Relaxed structures from a DFT study of SiH2(NMe2)2 adsorbed on hydroxylated anatase TiO2(001), with 4.7 terminal OH per nm²

They can include metastable forms and reference structures, such as a clean host or a free molecule. Learned potentials proposed many of the starting structures, and made any amorphous part.

A slab (C4H26N2O78SiTi36), relaxed in r2SCAN+rVV10 with the first 63 atoms held:
147
Lattice="11.3252 0 0 0 11.3252 0 0 0 33" pbc="T T F"
H 8.209 0.358 5
H 1.219 0.565 5.51
H 5.074 3.08 5.616
O 7.602 0.597 5.709
H 11.316 2.146 5.725
O 0.296 0.587 5.818
O 3.492 0.589 5.821
H 3.692 1.567 5.768
H 7.426 2.144 5.76
O 11.254 3.138 5.788
O 4.137 3.077 5.883
O 7.269 3.125 5.881
O 0.017 5.879 6.621
O 3.733 5.895 6.627
O 7.56 5.909 6.598
O 11.28 9.149 6.622
O 3.805 9.166 6.598
O 7.571 9.197 6.658
Ti 11.31 4.165 7.205
Ti 3.755 10.856 7.22
Ti 7.536 10.867 7.233
Ti 3.772 4.221 7.28
Ti 7.527 4.213 7.252
Ti 11.322 10.812 7.269
Ti -0.001 7.499 7.414
Ti 3.772 7.538 7.405
Ti 7.549 7.511 7.417
O 9.453 11.131 7.65
O 5.666 11.151 7.643
O 1.909 3.917 7.657
O 9.411 4.004 7.693
O 5.644 4.198 7.778
O 5.663 7.532 7.775
O 9.434 7.519 7.785
O 1.884 7.566 7.78
O 1.871 10.9 7.752
O 3.765 3.738 9.233
O 7.541 3.722 9.218
O 11.323 3.737 9.187
O 7.551 11.246 9.197
O 11.315 11.25 9.237
O 3.781 11.277 9.204
O 3.774 7.502 9.328
O 7.546 7.479 9.333
O 11.324 7.494 9.337
Ti 1.874 3.714 9.639
Ti 9.431 3.734 9.633
Ti 5.655 11.305 9.639
Ti 9.438 11.298 9.65
Ti 5.659 3.75 9.663
Ti 1.887 7.501 9.727
Ti 5.658 7.518 9.728
Ti 9.437 7.51 9.728
Ti 1.89 11.271 9.658
O 1.877 1.839 10.058
O 5.665 1.846 10.059
O 9.434 1.844 10.06
O 1.883 5.615 10.093
O 5.657 5.631 10.125
O 9.435 5.617 10.103
O 1.894 9.389 10.119
O 5.66 9.404 10.093
O 9.427 9.398 10.096
O 5.644 11.286 11.619
O 9.456 11.291 11.648
O 1.902 3.73 11.659
O 5.661 3.732 11.699
O 9.395 3.736 11.66
O 1.9 7.49 11.689
O 5.65 7.533 11.671
O 9.43 7.497 11.687
O 1.859 11.286 11.664
Ti 5.658 9.422 12.031
Ti 9.488 9.415 12.041
Ti 5.639 1.841 12.088
Ti 1.857 1.852 12.106
Ti 9.439 1.869 12.086
Ti 1.898 5.594 12.095
Ti 5.663 5.612 12.09
Ti 9.421 5.599 12.099
Ti 1.832 9.406 12.051
O 0 9.347 12.417
O 3.759 9.424 12.441
O 7.558 9.406 12.428
O 3.765 1.818 12.518
O 7.534 1.778 12.49
O 11.301 1.894 12.467
O 0.006 5.593 12.529
O 3.769 5.623 12.531
O 7.548 5.631 12.534
O 5.66 1.574 14.024
O 5.656 6.039 13.988
O 1.851 9.317 14.031
O 9.465 9.337 14.002
O 5.667 9.419 13.993
O 1.878 1.744 14.054
O 9.382 1.831 14.069
O 9.425 5.735 14.098
O 1.91 5.793 14.129
Ti 3.769 9.416 14.329
Ti 7.561 9.388 14.32
Ti 3.755 1.432 14.503
Ti 7.551 1.411 14.452
Ti 11.3 1.679 14.526
Ti 11.306 5.674 14.49
Ti 3.783 6.102 14.475
Ti 7.525 6.076 14.5
Ti 0 9.434 14.479
O 11.269 11.226 14.659
O 0.04 3.792 14.777
O 3.782 7.768 15.123
O 7.59 7.76 15.147
O 3.725 11.056 15.106
O 7.614 11.06 15.071
O 11.216 7.519 15.161
H 0.145 3.652 15.732
O 4.182 4.996 15.905
O 7.258 5.021 15.912
O 3.873 2.429 15.97
O 7.314 2.463 15.975
H 3.903 3.423 16.004
H 7.37 4.024 15.963
H 5.13 5.044 16.13
O 11.251 1.949 16.382
H 6.44 2.317 16.368
N 0.233 9.426 16.616
N 0.161 5.655 16.696
H 9.382 5.899 16.847
Si 0.388 7.531 16.807
H 9.46 9.236 16.818
H 10.03 10.906 16.8
H 1.358 11.217 16.845
H 2.288 9.728 16.934
H 11.217 1.217 17
H 9.931 4.224 17.008
H 2.188 5.119 16.976
H 1.854 7.51 17.012
C 10.266 9.897 17.147
C 10.172 5.264 17.245
C 1.337 10.185 17.202
H 1.03 3.837 17.392
C 1.212 4.917 17.409
H 10.899 7.579 18.066
H 10.277 9.877 18.242
H 10.174 5.38 18.334
H 1.261 10.183 18.297
H 1.231 5.226 18.463

A slab (C4H26N2O78SiTi36), relaxed in r2SCAN+rVV10 with the first 63 atoms held:
147
Lattice="11.3252 0 0 0 11.3252 0 0 0 33" pbc="T T F"
H 8.209 0.358 5
H 1.219 0.565 5.51
H 5.074 3.08 5.616
O 7.602 0.597 5.709
H 11.316 2.146 5.725
O 0.296 0.587 5.818
O 3.492 0.589 5.821
H 3.692 1.567 5.768
H 7.426 2.144 5.76
O 11.254 3.138 5.788
O 4.137 3.077 5.883
O 7.269 3.125 5.881
O 0.017 5.879 6.621
O 3.733 5.895 6.627
O 7.56 5.909 6.598
O 11.28 9.149 6.622
O 3.805 9.166 6.598
O 7.571 9.197 6.658
Ti 11.31 4.165 7.205
Ti 3.755 10.856 7.22
Ti 7.536 10.867 7.233
Ti 3.772 4.221 7.28
Ti 7.527 4.213 7.252
Ti 11.322 10.812 7.269
Ti -0.001 7.499 7.414
Ti 3.772 7.538 7.405
Ti 7.549 7.511 7.417
O 9.453 11.131 7.65
O 5.666 11.151 7.643
O 1.909 3.917 7.657
O 9.411 4.004 7.693
O 5.644 4.198 7.778
O 5.663 7.532 7.775
O 9.434 7.519 7.785
O 1.884 7.566 7.78
O 1.871 10.9 7.752
O 3.765 3.738 9.233
O 7.541 3.722 9.218
O 11.323 3.737 9.187
O 7.551 11.246 9.197
O 11.315 11.25 9.237
O 3.781 11.277 9.204
O 3.774 7.502 9.328
O 7.546 7.479 9.333
O 11.324 7.494 9.337
Ti 1.874 3.714 9.639
Ti 9.431 3.734 9.633
Ti 5.655 11.305 9.639
Ti 9.438 11.298 9.65
Ti 5.659 3.75 9.663
Ti 1.887 7.501 9.727
Ti 5.658 7.518 9.728
Ti 9.437 7.51 9.728
Ti 1.89 11.271 9.658
O 1.877 1.839 10.058
O 5.665 1.846 10.059
O 9.434 1.844 10.06
O 1.883 5.615 10.093
O 5.657 5.631 10.125
O 9.435 5.617 10.103
O 1.894 9.389 10.119
O 5.66 9.404 10.093
O 9.427 9.398 10.096
O 1.892 3.728 11.647
O 5.648 11.287 11.622
O 5.661 3.733 11.699
O 9.424 3.739 11.674
O 1.917 7.489 11.693
O 5.66 7.531 11.672
O 9.388 7.499 11.678
O 1.863 11.286 11.66
O 9.452 11.289 11.653
Ti 5.647 9.422 12.033
Ti 9.477 9.413 12.039
Ti 1.855 1.846 12.091
Ti 5.645 1.841 12.093
Ti 9.468 1.866 12.102
Ti 1.888 5.585 12.071
Ti 5.662 5.613 12.09
Ti 9.428 5.612 12.102
Ti 1.816 9.404 12.051
O 11.307 9.326 12.397
O 3.753 9.421 12.435
O 7.545 9.419 12.435
O 3.774 1.803 12.517
O 7.55 1.776 12.498
O 11.322 1.861 12.458
O 3.763 5.639 12.521
O 7.549 5.622 12.547
O 0.01 5.68 12.499
O 5.669 1.6 14.032
O 5.643 6.015 13.996
O 9.452 9.264 14.011
O 1.837 9.386 14.008
O 5.643 9.393 13.999
O 1.901 1.83 14.056
O 9.398 1.853 14.103
O 1.906 5.573 14.136
O 9.437 5.788 14.113
Ti 3.746 9.407 14.318
Ti 7.544 9.377 14.319
Ti 7.572 1.41 14.449
Ti 3.779 1.436 14.509
Ti 0.037 5.679 14.487
Ti 3.788 6.056 14.47
Ti 7.532 6.075 14.502
Ti 11.298 9.452 14.479
Ti 0.067 1.69 14.583
O 11.232 11.229 14.593
O 11.082 3.765 14.663
H 10.122 3.709 14.79
O 0.132 7.51 15.13
O 3.675 7.727 15.085
O 7.528 7.753 15.147
O 3.719 11.056 15.09
O 7.604 11.055 15.051
O 4.192 4.988 15.931
O 7.268 4.997 15.899
O 3.878 2.423 15.986
O 7.346 2.453 15.988
H 3.929 3.417 16.023
H 7.349 3.994 15.953
H 5.142 5.036 16.149
O 0.296 1.766 16.4
H 6.494 2.275 16.414
N 11.142 9.416 16.602
H 1.556 4.28 16.716
N 11.238 5.642 16.654
H 1.928 9.27 16.74
H 0.674 2.539 16.83
H 1.999 5.979 16.846
Si 11 7.527 16.794
H 1.289 10.937 16.808
H 9.096 9.857 16.851
H 9.222 5.123 16.985
H 9.539 7.487 17.031
C 1.246 5.245 17.133
C 1.118 9.903 17.11
H 10.187 11.246 17.056
H 10.361 3.781 17.183
C 10.062 10.178 17.237
C 10.214 4.853 17.341
H 0.528 7.565 18.027
H 1.253 5.179 18.226
H 1.132 9.842 18.204
H 10.07 10.001 18.32
H 10.254 5.046 18.421

A slab (C4H26N2O78SiTi36), relaxed in r2SCAN+rVV10 with the first 63 atoms held:
147
Lattice="11.3252 0 0 0 11.3252 0 0 0 33" pbc="T T F"
H 8.209 0.358 5
H 1.219 0.565 5.51
H 5.074 3.08 5.616
O 7.602 0.597 5.709
H 11.316 2.146 5.725
O 0.296 0.587 5.818
O 3.492 0.589 5.821
H 3.692 1.567 5.768
H 7.426 2.144 5.76
O 11.254 3.138 5.788
O 4.137 3.077 5.883
O 7.269 3.125 5.881
O 0.017 5.879 6.621
O 3.733 5.895 6.627
O 7.56 5.909 6.598
O 11.28 9.149 6.622
O 3.805 9.166 6.598
O 7.571 9.197 6.658
Ti 11.31 4.165 7.205
Ti 3.755 10.856 7.22
Ti 7.536 10.867 7.233
Ti 3.772 4.221 7.28
Ti 7.527 4.213 7.252
Ti 11.322 10.812 7.269
Ti -0.001 7.499 7.414
Ti 3.772 7.538 7.405
Ti 7.549 7.511 7.417
O 9.453 11.131 7.65
O 5.666 11.151 7.643
O 1.909 3.917 7.657
O 9.411 4.004 7.693
O 5.644 4.198 7.778
O 5.663 7.532 7.775
O 9.434 7.519 7.785
O 1.884 7.566 7.78
O 1.871 10.9 7.752
O 3.765 3.738 9.233
O 7.541 3.722 9.218
O 11.323 3.737 9.187
O 7.551 11.246 9.197
O 11.315 11.25 9.237
O 3.781 11.277 9.204
O 3.774 7.502 9.328
O 7.546 7.479 9.333
O 11.324 7.494 9.337
Ti 1.874 3.714 9.639
Ti 9.431 3.734 9.633
Ti 5.655 11.305 9.639
Ti 9.438 11.298 9.65
Ti 5.659 3.75 9.663
Ti 1.887 7.501 9.727
Ti 5.658 7.518 9.728
Ti 9.437 7.51 9.728
Ti 1.89 11.271 9.658
O 1.877 1.839 10.058
O 5.665 1.846 10.059
O 9.434 1.844 10.06
O 1.883 5.615 10.093
O 5.657 5.631 10.125
O 9.435 5.617 10.103
O 1.894 9.389 10.119
O 5.66 9.404 10.093
O 9.427 9.398 10.096
O 5.637 11.283 11.598
O 9.445 11.297 11.635
O 1.878 3.726 11.675
O 5.671 3.727 11.692
O 9.418 3.729 11.681
O 1.87 7.512 11.673
O 5.664 7.516 11.699
O 9.437 7.51 11.688
O 1.887 11.293 11.65
Ti 1.874 9.412 12.043
Ti 5.657 9.409 12.029
Ti 9.441 9.415 12.032
Ti 5.65 1.829 12.065
Ti 1.873 1.853 12.11
Ti 9.447 1.863 12.098
Ti 1.871 5.607 12.096
Ti 5.667 5.59 12.124
Ti 9.436 5.6 12.128
O 3.768 9.412 12.436
O 7.546 9.43 12.423
O 11.321 9.426 12.441
O 7.543 1.818 12.497
O 3.772 1.868 12.525
O 11.316 1.86 12.545
O 3.777 5.631 12.532
O 11.318 5.602 12.549
O 7.54 5.631 12.584
O 5.666 1.35 13.948
O 1.89 6.018 13.998
O 1.881 9.403 14.002
O 5.662 9.432 13.979
O 9.43 9.381 13.978
O 1.908 1.573 14.06
O 9.39 1.621 14.075
O 5.631 5.76 14.127
O 9.45 5.864 14.08
Ti 7.547 9.38 14.343
Ti 7.532 1.338 14.434
Ti 3.771 9.401 14.351
Ti 11.316 9.41 14.378
Ti 3.792 1.369 14.481
Ti 11.323 1.412 14.547
Ti 0.009 6.093 14.53
Ti 3.768 6.078 14.48
Ti 7.557 6.044 14.561
O 3.809 7.752 15.132
O 7.524 7.751 15.145
O 11.308 7.781 15.19
O 3.762 11.021 15.175
O 7.592 11.016 15.16
O 11.281 11.018 15.216
O 7.13 2.49 15.839
O 4.106 2.474 15.856
O 11.323 2.496 15.875
H 3.85 3.444 15.917
H 0.14 3.992 15.887
O 3.394 4.933 15.893
O 0.239 5.005 15.92
H 6.165 2.51 16.003
H 7.475 4.032 15.967
O 7.613 5.018 16.006
H 2.442 4.919 16.101
H 1.786 11.171 16.863
H 10.617 2.329 17.182
H 8.346 1.46 17.476
H 9.641 0.254 17.632
H 2.466 1.315 17.567
C 2.121 0.307 17.795
H 8.816 3.783 17.82
C 9.18 1.127 18.091
N 10.19 2.215 18.173
H 0.136 9.827 18.23
H 2.97 11.058 18.181
C 9.589 3.521 18.542
H 10.361 4.289 18.512
N 1.043 0.331 18.78
H 8.822 0.879 19.092
H 1.179 2.919 19.131
C 0.543 10.333 19.114
Si 0.284 1.753 19.244
H 9.156 3.46 19.542
H 1.353 9.712 19.512
H 11.083 10.394 19.87
H 10.945 1.604 20.561

A slab (C4H26N2O78SiTi36), relaxed in r2SCAN+rVV10 with the first 63 atoms held:
147
Lattice="11.3252 0 0 0 11.3252 0 0 0 33" pbc="T T F"
H 8.209 0.358 5
H 1.219 0.565 5.51
H 5.074 3.08 5.616
O 7.602 0.597 5.709
H 11.316 2.146 5.725
O 0.296 0.587 5.818
O 3.492 0.589 5.821
H 3.692 1.567 5.768
H 7.426 2.144 5.76
O 11.254 3.138 5.788
O 4.137 3.077 5.883
O 7.269 3.125 5.881
O 0.017 5.879 6.621
O 3.733 5.895 6.627
O 7.56 5.909 6.598
O 11.28 9.149 6.622
O 3.805 9.166 6.598
O 7.571 9.197 6.658
Ti 11.31 4.165 7.205
Ti 3.755 10.856 7.22
Ti 7.536 10.867 7.233
Ti 3.772 4.221 7.28
Ti 7.527 4.213 7.252
Ti 11.322 10.812 7.269
Ti -0.001 7.499 7.414
Ti 3.772 7.538 7.405
Ti 7.549 7.511 7.417
O 9.453 11.131 7.65
O 5.666 11.151 7.643
O 1.909 3.917 7.657
O 9.411 4.004 7.693
O 5.644 4.198 7.778
O 5.663 7.532 7.775
O 9.434 7.519 7.785
O 1.884 7.566 7.78
O 1.871 10.9 7.752
O 3.765 3.738 9.233
O 7.541 3.722 9.218
O 11.323 3.737 9.187
O 7.551 11.246 9.197
O 11.315 11.25 9.237
O 3.781 11.277 9.204
O 3.774 7.502 9.328
O 7.546 7.479 9.333
O 11.324 7.494 9.337
Ti 1.874 3.714 9.639
Ti 9.431 3.734 9.633
Ti 5.655 11.305 9.639
Ti 9.438 11.298 9.65
Ti 5.659 3.75 9.663
Ti 1.887 7.501 9.727
Ti 5.658 7.518 9.728
Ti 9.437 7.51 9.728
Ti 1.89 11.271 9.658
O 1.877 1.839 10.058
O 5.665 1.846 10.059
O 9.434 1.844 10.06
O 1.883 5.615 10.093
O 5.657 5.631 10.125
O 9.435 5.617 10.103
O 1.894 9.389 10.119
O 5.66 9.404 10.093
O 9.427 9.398 10.096
O 5.597 11.293 11.626
O 9.447 11.287 11.633
O 1.844 3.722 11.662
O 5.714 3.723 11.671
O 9.429 3.721 11.675
O 1.891 7.513 11.672
O 5.628 7.513 11.705
O 9.442 7.51 11.69
O 1.907 11.292 11.664
Ti 9.406 9.411 12.029
Ti 5.659 1.843 12.074
Ti 1.892 1.865 12.093
Ti 9.429 1.858 12.077
Ti 1.886 5.614 12.087
Ti 5.685 5.587 12.11
Ti 9.443 5.597 12.115
Ti 1.921 9.413 12.055
Ti 5.577 9.411 12.058
O 0.001 9.39 12.434
O 7.513 9.405 12.409
O 7.563 1.754 12.471
O 11.317 1.781 12.521
O 3.764 1.894 12.508
O 0.001 5.606 12.527
O 3.785 5.564 12.495
O 7.559 5.653 12.546
O 3.736 9.388 12.511
O 5.698 1.71 14.003
O 1.904 6.014 13.978
O 9.404 9.429 13.969
O 5.63 9.473 13.993
O 1.868 1.799 14.099
O 9.417 1.762 14.075
O 5.663 5.622 14.1
O 9.463 5.784 14.073
O 1.877 9.406 14.07
Ti 7.489 9.397 14.309
Ti 11.279 9.408 14.311
Ti 3.804 5.988 14.441
Ti 7.561 1.422 14.459
Ti 0.009 1.466 14.476
Ti 3.81 1.559 14.499
Ti 7.57 6.014 14.539
Ti 0.019 6.072 14.494
Ti 3.708 9.419 14.551
O 3.985 7.649 14.989
O 11.272 11.113 15.039
O 3.864 11.2 14.984
O 7.511 7.737 15.064
O 11.254 7.773 15.102
O 7.561 11.082 15.066
O 0.311 5.04 15.918
O 3.361 4.971 15.933
O 3.989 2.477 16.022
O 7.385 2.473 15.985
O 11.194 2.513 16.015
H 0.152 4.055 16.006
O 7.63 5.055 16.02
H 3.808 3.454 16.103
H 7.611 4.062 16.073
H 2.4 4.955 16.105
H 6.485 2.434 16.348
H 10.359 2.435 16.494
H 5.792 9.597 16.598
H 1.518 8.102 16.686
H 1.443 10.629 16.695
N 3.171 9.414 16.88
H 6.238 7.154 17.037
H 2.912 0.192 17.11
H 3.031 7.306 17.138
C 2.425 8.196 17.283
C 2.364 10.594 17.277
Si 4.798 9.46 17.68
H 5.082 6.096 17.863
C 5.805 6.909 18.005
H 2.138 8.257 18.338
H 2.102 10.531 18.34
H 6.611 6.54 18.647
N 5.191 8.09 18.593
H 4.753 10.646 18.566
H 3.853 7.1 19.907
C 4.645 7.862 19.917
H 4.225 8.784 20.324
H 5.43 7.518 20.598
